Relaxed structures from a DFT study of an adlayer of Cp on Ni/Si-terminated NiSi(111)

They can include metastable forms and reference structures, such as a clean host or a free molecule. Learned potentials proposed many of the starting structures, and made any amorphous part.

A slab (C15H15Ni56Si64), relaxed in rev-vdW-DF2 with the first 68 atoms held:
150
Lattice="12.7812 0 0 -2.3901 12.0786 0 0 0 27.5" pbc="T T F"
Si 12.391 1.375 6
Si 5.402 4.395 6
Si 11.195 7.415 6
Si 4.207 10.434 6
Ni 7.761 0.351 6.214
Ni 0.773 3.371 6.214
Ni 6.566 6.391 6.214
Ni -0.422 9.41 6.214
Si 2.795 2.331 6.349
Si 8.588 5.351 6.349
Si 1.6 8.37 6.349
Si 7.393 11.39 6.349
Si 8.068 2.721 6.425
Si 1.08 5.741 6.425
Si 6.873 8.76 6.425
Si -0.115 11.78 6.425
Ni 10.09 1.681 6.56
Ni 3.102 4.701 6.56
Ni 8.895 7.721 6.56
Ni 1.907 10.74 6.56
Si 5.46 0.657 6.774
Si 11.253 3.677 6.774
Si 4.265 6.697 6.774
Si 10.058 9.716 6.774
Ni 4.741 2.824 7.511
Ni 10.534 5.844 7.511
Ni 3.546 8.863 7.511
Ni 9.339 11.883 7.511
Ni 1.213 1.257 7.78
Ni 7.007 4.277 7.78
Ni 0.018 7.296 7.78
Ni 5.811 10.316 7.78
Si 7.483 0.404 8.517
Si 0.494 3.424 8.517
Si 6.288 6.443 8.517
Si -0.701 9.463 8.517
Ni 8.646 2.4 8.731
Ni 1.658 5.42 8.731
Ni 7.451 8.439 8.731
Ni 0.463 11.459 8.731
Si 10.668 1.36 8.866
Si 3.16 1.75 8.942
Si 3.68 4.379 8.866
Si 8.953 4.77 8.942
Si 9.473 7.399 8.866
Si 1.965 7.789 8.942
Si 2.485 10.419 8.866
Si 7.758 10.809 8.942
Ni 5.182 0.71 9.077
Ni 10.975 3.73 9.077
Ni 3.987 6.749 9.077
Ni 9.78 9.769 9.077
Si 6.345 2.706 9.291
Si -0.643 5.725 9.291
Si 5.15 8.745 9.291
Si -1.838 11.765 9.291
Ni -0.167 1.853 10.028
Ni 5.627 4.873 10.028
Ni -1.362 7.892 10.028
Ni 4.432 10.912 10.028
Ni 9.087 0.286 10.296
Ni 2.099 3.305 10.296
Ni 7.892 6.325 10.296
Ni 0.903 9.345 10.296
Si 8.368 2.453 11.033
Si 1.38 5.472 11.033
Si 7.173 8.492 11.033
Si 0.185 11.512 11.033
Ni 3.734 1.454 11.247
Ni 9.534 4.447 11.226
Ni 2.537 7.492 11.274
Ni 8.333 10.514 11.262
Si 5.764 0.416 11.376
Si 11.052 0.761 11.421
Si 11.549 3.401 11.381
Si 4.571 6.414 11.399
Si 10.328 9.431 11.389
Si 2.848 9.863 11.395
Si 4.064 3.79 11.495
Si 9.842 6.786 11.459
Ni 6.095 2.75 11.603
Ni -0.905 5.736 11.561
Ni 4.859 8.77 11.551
Ni -2.097 11.778 11.565
Si 1.466 1.722 11.82
Si 7.248 4.76 11.777
Si 0.247 7.76 11.819
Si 6.062 10.76 11.843
Ni 6.507 6.927 12.538
Ni 7.666 0.876 12.614
Ni 0.671 3.909 12.614
Ni -0.548 9.947 12.612
Ni 9.937 2.309 12.768
Ni 2.981 5.405 12.802
Ni 8.738 8.316 12.822
Ni 1.754 11.435 12.763
Ni 11.615 0.352 13.626
Si 3.458 1.425 13.641
Si 9.221 4.341 13.631
Si 2.194 7.432 13.649
Ni 3.318 9.472 13.581
Ni 4.653 3.464 13.736
Ni 10.435 6.387 13.669
Si 8.03 10.402 13.656
Si 11.826 2.712 13.926
Si 5.269 8.376 13.908
Si 10.621 8.762 13.935
Si 3.665 11.785 13.918
Ni 1.124 1.721 14.047
Ni 6.891 4.753 13.961
Si 4.921 5.863 14.027
Si -1.391 11.566 14.049
Si 6.855 2.531 14.096
Si -0.179 5.516 14.056
Ni -0.093 7.755 14.065
Ni 5.693 10.642 14.086
Si 9.397 0.623 14.185
Si 2.413 3.731 14.196
Si 8.207 6.566 14.231
Si 1.158 9.796 14.19
C 6.234 0.323 15.739
C 12.024 3.35 15.742
C 7.199 1.543 15.763
C 0.182 4.592 15.756
C 10.815 9.394 15.752
C -1.044 10.646 15.761
C 8.631 0.933 15.917
C 1.63 4.028 15.924
C 0.41 10.094 15.928
C 0.117 2.203 16.182
C -1.086 8.258 16.204
C 4.678 11.235 16.202
H 5.287 0.478 16.276
C 1.432 2.577 16.282
H 11.087 3.478 16.304
C 0.226 8.643 16.299
H 9.869 9.509 16.3
C 6.003 11.57 16.294
H 12.498 1.229 16.466
H 11.299 7.286 16.5
H 4.253 10.274 16.491
H 9.274 1.491 16.614
H 6.979 2.21 16.615
H 2.258 4.598 16.623
H -0.059 5.262 16.601
H 1.032 10.675 16.624
H -1.29 11.319 16.601
H 2.238 1.943 16.656
H 1.038 8.017 16.674
H 6.787 10.916 16.678

A slab (C20H20Ni56Si64), relaxed in rev-vdW-DF2 with the first 68 atoms held:
160
Lattice="12.7812 0 0 -2.3901 12.0786 0 0 0 27.5" pbc="T T F"
Si 12.391 1.375 6
Si 5.402 4.395 6
Si 11.195 7.415 6
Si 4.207 10.434 6
Ni 7.761 0.351 6.214
Ni 0.773 3.371 6.214
Ni 6.566 6.391 6.214
Ni -0.422 9.41 6.214
Si 2.795 2.331 6.349
Si 8.588 5.351 6.349
Si 1.6 8.37 6.349
Si 7.393 11.39 6.349
Si 8.068 2.721 6.425
Si 1.08 5.741 6.425
Si 6.873 8.76 6.425
Si -0.115 11.78 6.425
Ni 10.09 1.681 6.56
Ni 3.102 4.701 6.56
Ni 8.895 7.721 6.56
Ni 1.907 10.74 6.56
Si 5.46 0.657 6.774
Si 11.253 3.677 6.774
Si 4.265 6.697 6.774
Si 10.058 9.716 6.774
Ni 4.741 2.824 7.511
Ni 10.534 5.844 7.511
Ni 3.546 8.863 7.511
Ni 9.339 11.883 7.511
Ni 1.213 1.257 7.78
Ni 7.007 4.277 7.78
Ni 0.018 7.296 7.78
Ni 5.811 10.316 7.78
Si 7.483 0.404 8.517
Si 0.494 3.424 8.517
Si 6.288 6.443 8.517
Si -0.701 9.463 8.517
Ni 8.646 2.4 8.731
Ni 1.658 5.42 8.731
Ni 7.451 8.439 8.731
Ni 0.463 11.459 8.731
Si 10.668 1.36 8.866
Si 3.16 1.75 8.942
Si 3.68 4.379 8.866
Si 8.953 4.77 8.942
Si 9.473 7.399 8.866
Si 1.965 7.789 8.942
Si 2.485 10.419 8.866
Si 7.758 10.809 8.942
Ni 5.182 0.71 9.077
Ni 10.975 3.73 9.077
Ni 3.987 6.749 9.077
Ni 9.78 9.769 9.077
Si 6.345 2.706 9.291
Si -0.643 5.725 9.291
Si 5.15 8.745 9.291
Si -1.838 11.765 9.291
Ni -0.167 1.853 10.028
Ni 5.627 4.873 10.028
Ni -1.362 7.892 10.028
Ni 4.432 10.912 10.028
Ni 9.087 0.286 10.296
Ni 2.099 3.305 10.296
Ni 7.892 6.325 10.296
Ni 0.903 9.345 10.296
Si 8.368 2.453 11.033
Si 1.38 5.472 11.033
Si 7.173 8.492 11.033
Si 0.185 11.512 11.033
Ni 3.748 1.456 11.265
Ni 9.541 4.47 11.265
Ni 2.536 7.49 11.27
Ni 8.344 10.511 11.265
Si 5.752 0.379 11.401
Si 11.532 3.382 11.419
Si 4.537 6.409 11.413
Si 9.852 6.805 11.432
Si 10.345 9.438 11.39
Si 2.862 9.829 11.438
Si 11.045 0.765 11.461
Si 4.054 3.791 11.454
Ni 6.084 2.724 11.574
Ni -0.905 5.732 11.571
Ni 4.888 8.757 11.57
Ni -2.096 11.783 11.576
Si 1.475 1.712 11.739
Si 7.27 4.731 11.742
Si 6.069 10.772 11.741
Si 0.259 7.761 11.818
Ni 7.648 0.877 12.604
Ni 0.66 3.89 12.596
Ni 6.444 6.911 12.598
Ni -0.535 9.94 12.616
Ni 9.936 2.314 12.814
Ni 2.939 5.336 12.814
Ni 8.726 8.342 12.787
Ni 1.764 11.404 12.778
Ni 10.389 6.392 13.631
Ni 3.422 9.414 13.645
Ni 11.597 0.333 13.678
Si 3.403 1.356 13.662
Ni 4.595 3.371 13.662
Si 9.191 4.369 13.659
Si 2.221 7.404 13.655
Si 7.998 10.404 13.657
Ni 1.09 1.661 13.889
Ni 6.876 4.699 13.891
Si 10.613 8.746 13.934
Ni 5.689 10.741 13.894
Si 6.785 2.498 14.021
Si 11.832 2.654 14.029
Si -0.18 5.538 13.988
Si 4.832 5.689 14.025
Ni -0.094 7.762 14.046
Si 5.601 8.538 14.015
Si 3.646 11.732 14.019
Si -1.39 11.54 14.072
Si 9.349 0.634 14.233
Si 2.35 3.641 14.232
Si 8.148 6.666 14.22
Si 1.214 9.755 14.199
C 7.127 1.64 15.737
C 0.132 4.68 15.712
C 5.94 7.683 15.732
C 6.186 0.405 15.819
C 11.972 3.447 15.812
C 4.995 6.452 15.821
C 10.819 9.379 15.751
C -1.019 10.616 15.765
C 0.429 10.044 15.928
C 8.564 1.067 15.959
C 1.566 4.105 15.953
C 7.376 7.105 15.951
H 10.982 3.688 16.23
C -1.094 8.223 16.173
H 5.202 0.63 16.259
H 4.014 6.684 16.263
C 0.225 8.589 16.269
H 9.885 9.506 16.319
H 9.213 1.754 16.526
H 6.892 2.361 16.541
H 2.22 4.809 16.495
H -0.102 5.401 16.518
H 11.282 7.249 16.451
H 8.028 7.792 16.514
H 5.71 8.408 16.534
C -0.001 2.454 16.597
C 5.813 5.431 16.558
C 7.114 5.791 16.634
H 1.028 7.946 16.637
H 1.05 10.602 16.645
H -1.255 11.292 16.605
C 4.617 11.462 16.553
C 5.915 11.827 16.635
C 1.296 2.818 16.68
H 5.401 4.485 16.913
H 4.208 10.512 16.902
H 12.364 1.517 16.974
H 2.086 2.224 17.146
H 7.908 5.18 17.07
H 6.711 11.219 17.072

A slab (C20H20Ni56Si64), relaxed in rev-vdW-DF2 with the first 68 atoms held:
160
Lattice="12.7812 0 0 -2.3901 12.0786 0 0 0 27.5" pbc="T T F"
Si 12.391 1.375 6
Si 5.402 4.395 6
Si 11.195 7.415 6
Si 4.207 10.434 6
Ni 7.761 0.351 6.214
Ni 0.773 3.371 6.214
Ni 6.566 6.391 6.214
Ni -0.422 9.41 6.214
Si 2.795 2.331 6.349
Si 8.588 5.351 6.349
Si 1.6 8.37 6.349
Si 7.393 11.39 6.349
Si 8.068 2.721 6.425
Si 1.08 5.741 6.425
Si 6.873 8.76 6.425
Si -0.115 11.78 6.425
Ni 10.09 1.681 6.56
Ni 3.102 4.701 6.56
Ni 8.895 7.721 6.56
Ni 1.907 10.74 6.56
Si 5.46 0.657 6.774
Si 11.253 3.677 6.774
Si 4.265 6.697 6.774
Si 10.058 9.716 6.774
Ni 4.741 2.824 7.511
Ni 10.534 5.844 7.511
Ni 3.546 8.863 7.511
Ni 9.339 11.883 7.511
Ni 1.213 1.257 7.78
Ni 7.007 4.277 7.78
Ni 0.018 7.296 7.78
Ni 5.811 10.316 7.78
Si 7.483 0.404 8.517
Si 0.494 3.424 8.517
Si 6.288 6.443 8.517
Si -0.701 9.463 8.517
Ni 8.646 2.4 8.731
Ni 1.658 5.42 8.731
Ni 7.451 8.439 8.731
Ni 0.463 11.459 8.731
Si 10.668 1.36 8.866
Si 3.16 1.75 8.942
Si 3.68 4.379 8.866
Si 8.953 4.77 8.942
Si 9.473 7.399 8.866
Si 1.965 7.789 8.942
Si 2.485 10.419 8.866
Si 7.758 10.809 8.942
Ni 5.182 0.71 9.077
Ni 10.975 3.73 9.077
Ni 3.987 6.749 9.077
Ni 9.78 9.769 9.077
Si 6.345 2.706 9.291
Si -0.643 5.725 9.291
Si 5.15 8.745 9.291
Si -1.838 11.765 9.291
Ni -0.167 1.853 10.028
Ni 5.627 4.873 10.028
Ni -1.362 7.892 10.028
Ni 4.432 10.912 10.028
Ni 9.087 0.286 10.296
Ni 2.099 3.305 10.296
Ni 7.892 6.325 10.296
Ni 0.903 9.345 10.296
Si 8.368 2.453 11.033
Si 1.38 5.472 11.033
Si 7.173 8.492 11.033
Si 0.185 11.512 11.033
Ni 3.74 1.459 11.265
Ni 9.533 4.478 11.265
Ni 2.545 7.498 11.265
Ni 8.338 10.518 11.265
Si 5.757 0.393 11.38
Si 11.05 0.771 11.432
Si 11.55 3.412 11.381
Si 4.062 3.791 11.432
Si 4.562 6.432 11.38
Si 9.855 6.811 11.432
Si 10.355 9.452 11.38
Si 2.867 9.83 11.432
Ni 6.09 2.727 11.569
Ni -0.898 5.747 11.569
Ni 4.894 8.766 11.569
Ni -2.094 11.786 11.569
Si 1.465 1.724 11.815
Si 7.258 4.744 11.816
Si 0.269 7.764 11.816
Si 6.062 10.783 11.816
Ni 7.66 0.889 12.614
Ni 0.671 3.908 12.614
Ni 6.464 6.928 12.614
Ni -0.524 9.948 12.614
Ni 9.944 2.344 12.768
Ni 2.956 5.364 12.768
Ni 8.749 8.383 12.767
Ni 1.761 11.403 12.767
Ni 11.623 0.369 13.641
Ni 4.635 3.388 13.641
Ni 10.428 6.409 13.641
Ni 3.439 9.428 13.641
Si 3.435 1.377 13.655
Si 9.228 4.397 13.655
Si 2.239 7.417 13.655
Si 8.032 10.436 13.655
Si 11.831 2.72 13.941
Si 4.842 5.741 13.94
Si 10.635 8.761 13.94
Si 3.647 11.78 13.94
Ni 1.122 1.722 14.038
Si 6.823 2.516 14.044
Ni 6.914 4.742 14.04
Si -0.165 5.536 14.042
Ni -0.074 7.763 14.041
Si 5.628 8.555 14.043
Ni 5.719 10.782 14.04
Si -1.361 11.574 14.044
Si 9.407 0.698 14.197
Si 2.418 3.717 14.197
Si 8.212 6.737 14.196
Si 1.224 9.757 14.197
C 7.177 1.598 15.749
C 0.188 4.619 15.748
C 5.981 7.637 15.748
C -1.006 10.656 15.749
C 6.237 0.356 15.754
C 12.03 3.377 15.755
C 5.042 6.396 15.754
C 10.835 9.415 15.754
C 8.625 1.029 15.924
C 1.636 4.051 15.924
C 7.43 7.069 15.924
C 0.442 10.088 15.924
C 0.115 2.245 16.238
C 5.909 5.262 16.233
C -1.079 8.28 16.23
C 4.714 11.3 16.232
H 5.295 0.5 16.304
C 1.427 2.616 16.333
H 11.087 3.523 16.303
C 7.221 5.633 16.328
H 4.099 6.54 16.304
C 0.233 8.65 16.326
H 9.893 9.559 16.304
C 6.027 11.671 16.327
H 12.495 1.27 16.518
H 5.507 4.287 16.513
H 11.3 7.305 16.511
H 4.313 10.325 16.512
H 9.251 1.617 16.614
H 6.941 2.276 16.588
H 2.262 4.641 16.611
H -0.048 5.298 16.587
H 8.055 7.658 16.613
H 5.745 8.316 16.588
H 1.067 10.675 16.614
H -1.242 11.334 16.589
H 2.233 1.978 16.701
H 8.027 4.995 16.696
H 1.039 8.012 16.694
H 6.833 11.033 16.695

A slab (C20H20Ni56Si64), relaxed in rev-vdW-DF2 with the first 68 atoms held:
160
Lattice="12.7812 0 0 -2.3901 12.0786 0 0 0 27.5" pbc="T T F"
Si 12.391 1.375 6
Si 5.402 4.395 6
Si 11.195 7.415 6
Si 4.207 10.434 6
Ni 7.761 0.351 6.214
Ni 0.773 3.371 6.214
Ni 6.566 6.391 6.214
Ni -0.422 9.41 6.214
Si 2.795 2.331 6.349
Si 8.588 5.351 6.349
Si 1.6 8.37 6.349
Si 7.393 11.39 6.349
Si 8.068 2.721 6.425
Si 1.08 5.741 6.425
Si 6.873 8.76 6.425
Si -0.115 11.78 6.425
Ni 10.09 1.681 6.56
Ni 3.102 4.701 6.56
Ni 8.895 7.721 6.56
Ni 1.907 10.74 6.56
Si 5.46 0.657 6.774
Si 11.253 3.677 6.774
Si 4.265 6.697 6.774
Si 10.058 9.716 6.774
Ni 4.741 2.824 7.511
Ni 10.534 5.844 7.511
Ni 3.546 8.863 7.511
Ni 9.339 11.883 7.511
Ni 1.213 1.257 7.78
Ni 7.007 4.277 7.78
Ni 0.018 7.296 7.78
Ni 5.811 10.316 7.78
Si 7.483 0.404 8.517
Si 0.494 3.424 8.517
Si 6.288 6.443 8.517
Si -0.701 9.463 8.517
Ni 8.646 2.4 8.731
Ni 1.658 5.42 8.731
Ni 7.451 8.439 8.731
Ni 0.463 11.459 8.731
Si 10.668 1.36 8.866
Si 3.16 1.75 8.942
Si 3.68 4.379 8.866
Si 8.953 4.77 8.942
Si 9.473 7.399 8.866
Si 1.965 7.789 8.942
Si 2.485 10.419 8.866
Si 7.758 10.809 8.942
Ni 5.182 0.71 9.077
Ni 10.975 3.73 9.077
Ni 3.987 6.749 9.077
Ni 9.78 9.769 9.077
Si 6.345 2.706 9.291
Si -0.643 5.725 9.291
Si 5.15 8.745 9.291
Si -1.838 11.765 9.291
Ni -0.167 1.853 10.028
Ni 5.627 4.873 10.028
Ni -1.362 7.892 10.028
Ni 4.432 10.912 10.028
Ni 9.087 0.286 10.296
Ni 2.099 3.305 10.296
Ni 7.892 6.325 10.296
Ni 0.903 9.345 10.296
Si 8.368 2.453 11.033
Si 1.38 5.472 11.033
Si 7.173 8.492 11.033
Si 0.185 11.512 11.033
Ni 3.731 1.452 11.27
Ni 9.54 4.473 11.264
Ni 2.553 7.496 11.265
Ni 8.346 10.51 11.265
Si 5.733 0.371 11.412
Si 11.047 0.766 11.433
Si 11.541 3.399 11.39
Si 4.056 3.79 11.439
Si 4.557 6.419 11.402
Si 10.338 9.422 11.418
Si 9.849 6.805 11.461
Si 2.859 9.832 11.453
Ni 6.083 2.719 11.571
Ni -0.901 5.745 11.576
Ni 4.888 8.764 11.574
Ni -2.1 11.773 11.57
Si 7.266 4.733 11.739
Si 0.28 7.751 11.74
Si 6.075 10.771 11.741
Si 1.455 1.723 11.819
Ni 7.64 0.874 12.599
Ni 0.66 3.902 12.616
Ni 6.453 6.918 12.603
Ni -0.535 9.931 12.598
Ni 9.923 2.305 12.787
Ni 2.961 5.368 12.78
Ni 8.741 8.354 12.814
Ni 1.746 11.379 12.813
Ni 11.585 0.355 13.632
Ni 4.618 3.379 13.647
Si 3.419 1.368 13.655
Si 9.193 4.367 13.657
Ni 10.402 6.375 13.678
Si 2.211 7.399 13.662
Ni 3.402 9.415 13.661
Si 7.998 10.411 13.659
Si 11.808 2.709 13.937
Ni 6.886 4.704 13.889
Ni -0.103 7.704 13.892
Ni 5.684 10.742 13.891
Ni 1.103 1.725 14.046
Si 6.796 2.503 14.015
Si 4.844 5.694 14.025
Si 5.591 8.542 14.017
Si 10.637 8.697 14.026
Si -1.376 11.58 13.99
Si 3.639 11.732 14.027
Si -0.196 5.503 14.072
Si 9.343 0.631 14.22
Si 2.41 3.719 14.2
Si 8.153 6.674 14.234
Si 1.158 9.685 14.229
C 7.137 1.651 15.731
C 5.932 7.691 15.734
C -1.059 10.72 15.712
C 6.195 0.417 15.822
C 12.015 3.343 15.754
C 0.177 4.582 15.766
C 4.994 6.454 15.822
C 10.781 9.487 15.811
C 1.626 4.012 15.929
C 8.573 1.075 15.951
C 7.37 7.12 15.959
C 0.376 10.146 15.95
C 0.105 2.191 16.183
H 9.793 9.725 16.234
H 5.213 0.647 16.265
C 1.422 2.559 16.279
H 11.082 3.472 16.321
H 4.009 6.681 16.258
H 12.482 1.219 16.467
H 9.228 1.766 16.508
H 6.906 2.377 16.532
H 8.021 7.815 16.515
H 5.696 8.415 16.535
H 1.028 10.848 16.496
H -1.293 11.442 16.518
H 2.247 4.576 16.641
H -0.06 5.259 16.605
C 5.815 5.443 16.57
C -1.189 8.488 16.586
C 4.626 11.479 16.561
C 5.925 11.842 16.638
H 2.225 1.92 16.651
C 7.112 5.811 16.653
C 0.109 8.853 16.668
H 5.407 4.496 16.931
H 4.215 10.533 16.922
H 11.179 7.548 16.957
H 7.907 5.211 17.101
H 0.901 8.256 17.127
H 6.719 11.236 17.081

A slab (C20H20Ni56Si64), relaxed in rev-vdW-DF2 with the first 68 atoms held:
160
Lattice="12.7812 0 0 -2.3901 12.0786 0 0 0 27.5" pbc="T T F"
Si 12.391 1.375 6
Si 5.402 4.395 6
Si 11.195 7.415 6
Si 4.207 10.434 6
Ni 7.761 0.351 6.214
Ni 0.773 3.371 6.214
Ni 6.566 6.391 6.214
Ni -0.422 9.41 6.214
Si 2.795 2.331 6.349
Si 8.588 5.351 6.349
Si 1.6 8.37 6.349
Si 7.393 11.39 6.349
Si 8.068 2.721 6.425
Si 1.08 5.741 6.425
Si 6.873 8.76 6.425
Si -0.115 11.78 6.425
Ni 10.09 1.681 6.56
Ni 3.102 4.701 6.56
Ni 8.895 7.721 6.56
Ni 1.907 10.74 6.56
Si 5.46 0.657 6.774
Si 11.253 3.677 6.774
Si 4.265 6.697 6.774
Si 10.058 9.716 6.774
Ni 4.741 2.824 7.511
Ni 10.534 5.844 7.511
Ni 3.546 8.863 7.511
Ni 9.339 11.883 7.511
Ni 1.213 1.257 7.78
Ni 7.007 4.277 7.78
Ni 0.018 7.296 7.78
Ni 5.811 10.316 7.78
Si 7.483 0.404 8.517
Si 0.494 3.424 8.517
Si 6.288 6.443 8.517
Si -0.701 9.463 8.517
Ni 8.646 2.4 8.731
Ni 1.658 5.42 8.731
Ni 7.451 8.439 8.731
Ni 0.463 11.459 8.731
Si 10.668 1.36 8.866
Si 3.16 1.75 8.942
Si 3.68 4.379 8.866
Si 8.953 4.77 8.942
Si 9.473 7.399 8.866
Si 1.965 7.789 8.942
Si 2.485 10.419 8.866
Si 7.758 10.809 8.942
Ni 5.182 0.71 9.077
Ni 10.975 3.73 9.077
Ni 3.987 6.749 9.077
Ni 9.78 9.769 9.077
Si 6.345 2.706 9.291
Si -0.643 5.725 9.291
Si 5.15 8.745 9.291
Si -1.838 11.765 9.291
Ni -0.167 1.853 10.028
Ni 5.627 4.873 10.028
Ni -1.362 7.892 10.028
Ni 4.432 10.912 10.028
Ni 9.087 0.286 10.296
Ni 2.099 3.305 10.296
Ni 7.892 6.325 10.296
Ni 0.903 9.345 10.296
Si 8.368 2.453 11.033
Si 1.38 5.472 11.033
Si 7.173 8.492 11.033
Si 0.185 11.512 11.033
Ni 3.737 1.452 11.267
Ni 9.529 4.476 11.266
Ni 2.559 7.496 11.261
Ni 8.335 10.514 11.267
Si 5.742 0.378 11.391
Si 11.049 0.771 11.421
Si 11.548 3.415 11.376
Si 4.063 3.784 11.428
Si 4.566 6.426 11.382
Si 10.345 9.437 11.402
Si 2.865 9.825 11.442
Si 9.852 6.81 11.45
Ni 6.089 2.718 11.568
Ni -0.898 5.75 11.575
Ni 4.894 8.763 11.572
Ni -2.097 11.777 11.568
Si 0.287 7.75 11.733
Si 1.46 1.723 11.814
Si 7.252 4.741 11.818
Si 6.062 10.779 11.82
Ni 7.654 0.877 12.61
Ni 0.666 3.903 12.615
Ni 6.468 6.922 12.614
Ni -0.531 9.932 12.595
Ni 9.938 2.339 12.761
Ni 2.955 5.349 12.763
Ni 8.758 8.389 12.789
Ni 1.739 11.36 12.797
Ni 11.608 0.371 13.621
Ni 4.631 3.368 13.635
Ni 3.415 9.404 13.649
Si 3.422 1.358 13.651
Si 9.222 4.388 13.655
Ni 10.426 6.391 13.668
Si 2.213 7.389 13.658
Si 8.027 10.434 13.656
Si 11.819 2.724 13.934
Si 4.841 5.724 13.928
Ni -0.098 7.703 13.881
Si 3.635 11.761 13.932
Ni 1.108 1.725 14.039
Si 6.824 2.501 14.043
Ni 6.912 4.729 14.049
Si 5.618 8.54 14.045
Si 10.65 8.71 14.028
Si -1.363 11.58 13.989
Si -0.181 5.505 14.073
Ni 5.709 10.768 14.051
Si 9.401 0.689 14.189
Si 2.418 3.708 14.197
Si 8.213 6.734 14.204
Si 1.163 9.672 14.225
C 6.229 0.335 15.742
C 7.173 1.572 15.746
C 5.03 6.371 15.741
C 5.969 7.613 15.749
C -1.043 10.725 15.713
C 12.025 3.347 15.756
C 0.191 4.583 15.767
C 10.793 9.495 15.817
C 8.62 0.999 15.917
C 1.637 4.006 15.928
C 7.418 7.046 15.926
C 0.389 10.144 15.95
C 0.109 2.194 16.191
C 5.899 5.229 16.2
H 9.804 9.74 16.234
C 4.705 11.266 16.196
H 5.292 0.474 16.302
C 1.427 2.556 16.286
H 11.089 3.481 16.318
C 7.213 5.601 16.302
H 4.088 6.506 16.293
C 6.021 11.632 16.29
H 12.482 1.22 16.467
H 5.496 4.255 16.482
H 4.298 10.295 16.482
H 1.047 10.848 16.486
H -1.271 11.448 16.519
H 9.242 1.572 16.622
H 6.939 2.247 16.589
H 2.261 4.57 16.639
H -0.042 5.26 16.607
H 8.037 7.623 16.63
H 5.728 8.285 16.592
C -1.183 8.502 16.605
H 2.228 1.91 16.651
H 8.017 4.965 16.679
C 0.116 8.861 16.684
H 6.823 10.992 16.665
H 11.183 7.564 16.98
H 0.905 8.263 17.145
